Relaxed structures from a DFT study of interstitial O in amorphous In-Ga oxide (In:Ga = 1:1)

They can include metastable forms and reference structures, such as a clean host or a free molecule. Learned potentials proposed many of the starting structures, and made any amorphous part.

A periodic cell (Ga36In36O109, charge -2), relaxed in HSE06:
181
Lattice="13.1439 0 0 0 13.1439 0 0 0 13.1439" pbc="T T T"
O 5.695 7.563 0.13
O 3.728 12.777 0.131
In 10.415 7.431 0.182
Ga 5.351 3.508 0.422
O 0.043 4.081 0.366
Ga 12.807 9.933 0.437
In 2.757 10.713 0.433
O 12.695 0.91 0.51
Ga 7.955 0.346 0.573
O 9.46 5.524 0.562
In 7.402 6.366 0.628
O 12.138 6.428 0.802
In 8.043 10.113 0.865
O 11.452 11.442 0.917
Ga 8.244 3.202 1.026
O 6.859 4.401 1.036
O 8.686 8.117 1.085
In 11.266 4.226 1.161
O 0.971 11.181 1.305
In 0.897 2.419 1.373
O 3.362 7.548 1.408
O 7.363 1.711 1.655
O 7.934 12.045 1.749
In 3.746 0.833 1.819
O 4.74 2.641 1.842
O 9.776 3.077 1.944
Ga 11.987 12.985 1.856
In 5.253 8.457 2.005
O 12.544 9.04 2.049
O 4.186 10.473 2.103
O 10.354 0.422 2.628
O 1.887 0.926 2.551
O 6.659 6.867 2.569
O 6.865 9.627 2.652
O 12.274 2.681 2.751
O 1.804 3.724 2.823
O 5.372 0.253 2.921
In 12.299 7.183 2.864
In 6.104 11.543 3.045
O 9.549 10.021 3.103
Ga 6.102 2.047 3.218
O 11.454 5.202 3.225
In 0.349 10.518 3.188
O 4.165 5.369 3.271
In 2.727 6.994 3.316
In 8.51 8.061 3.318
O 12.826 12.482 3.424
Ga 10.546 2.146 3.465
In 9.328 12.02 3.539
Ga 6.029 5.477 3.621
O 1.994 9.159 3.626
O 6.763 3.816 3.744
O 0.822 6.334 3.72
Ga 3.341 3.796 3.798
Ga 3.577 10.171 3.85
In 0.127 4.252 3.93
O 10.597 7.609 3.945
O 4.409 8.299 3.983
O 4.386 2.38 4.27
O 8.447 6.117 4.346
In 1.346 0.244 4.428
Ga 10.083 5.334 4.505
O 2.557 11.621 4.626
O 7.405 1.564 4.675
O 9.588 3.461 4.672
O 7.5 11.909 4.761
In 10.642 9.487 4.911
O 12.74 9.65 4.941
O 5.082 10.766 4.854
O 10.911 1.334 5.183
O 5.853 6.122 5.347
O 10.438 11.573 5.274
Ga 7.585 3.351 5.386
O 8.352 8.683 5.353
O 2.59 4.289 5.496
In 1.42 9.045 5.629
O 12.937 3.261 5.668
O 2.8 7.26 5.685
Ga 4.68 7.483 5.702
Ga 6.973 0.253 5.84
In 6.894 10.093 5.794
O 2.369 1.331 5.89
Ga 11.441 12.926 5.975
Ga 4.333 1.918 6.063
O 0.146 12.891 6.147
O 5.148 0.249 6.207
O 10.832 5.279 6.202
In 7.668 6.709 6.227
In 10.963 3.043 6.444
In 3.767 11.789 6.442
O 5.94 2.992 6.459
Ga 2.5 5.724 6.661
O 5.923 8.383 6.688
O 7.964 4.622 6.797
In 1.479 3.047 6.857
O 2.707 10.013 6.929
O 10.74 8.973 6.996
O 0.792 8.248 7.402
O 9.185 2.296 7.528
O 4.101 5.851 7.547
O 7.725 13.075 7.524
Ga 0.969 0.209 7.722
O 1.156 5.066 7.689
O 7.731 10.063 7.734
O 10.966 0.021 7.786
O 3.698 2.519 7.802
O 5.303 11.197 7.785
Ga 12.253 8.537 7.915
In 5.147 4.104 8.008
O 8.75 7.17 8.015
Ga 9.181 9.013 7.97
In 10.525 5.603 8.171
O 2.787 12.899 8.168
O 0.615 1.907 8.369
Ga 8.237 3.622 8.379
Ga 2.353 8.851 8.379
Ga 9.297 0.569 8.453
O 11.548 3.725 8.459
In 5.846 9.374 8.633
Ga 6.372 12.429 8.631
O 12.046 6.858 8.835
O 4.078 8.365 8.789
O 0.357 12.153 8.956
Ga 3.839 1.11 9.14
O 5.698 0.849 9.312
Ga 0.599 5.828 9.339
O 11.985 9.647 9.345
In 11.538 11.734 9.324
O 6.695 3.427 9.384
O 6.014 6.182 9.371
Ga 4.075 6.591 9.39
O 2.062 6.99 9.434
O 9.088 4.879 9.491
O 9.486 11.97 9.545
Ga 12.684 2.844 9.605
O 9.195 9.091 9.845
O 1.8 9.712 9.879
O 3.908 4.762 10.015
In 7.889 7.123 10.046
In 2.1 11.695 10.015
O 8.967 1.513 10.098
O 6.732 11.387 10.139
O 0.632 4.215 10.352
Ga 8.453 10.73 10.435
O 2.953 1.993 10.494
O 6.521 8.695 10.49
O 3.834 12.708 10.632
In 11.459 8.182 10.679
O 11.939 1.561 10.763
In 6.975 1.715 10.86
In 5.82 4.744 10.956
O 13.125 6.855 11.213
O 9.941 6.892 11.276
In 1.858 8.103 11.265
In 2.584 3.866 11.427
O 3.909 7.499 11.429
O 11.793 12.034 11.405
Ga 10.075 1.921 11.623
In 9.359 4.807 11.62
O 1.362 12.885 11.627
O 7.469 5.829 11.697
Ga 12.824 0.356 11.89
Ga 2.88 0.779 11.932
O 5.566 2.837 11.874
Ga 5.325 8.843 11.925
O 3.957 10.19 11.942
In 5.375 11.842 11.879
O 10.88 3.55 12.121
O 9.015 10.786 12.237
O 6.779 0.178 12.315
O 8.39 2.864 12.295
O 2.074 5.784 12.479
O 11.452 9.081 12.548
Ga 10.428 11.875 12.598
Ga 0.258 5.723 12.716
O 1.259 9.347 12.739
O 9.661 0.446 12.815
O 4.505 4.928 12.767
O 6.293 10.218 12.927
O 2.447 2.299 13.013
Ga 3.759 6.549 13.067
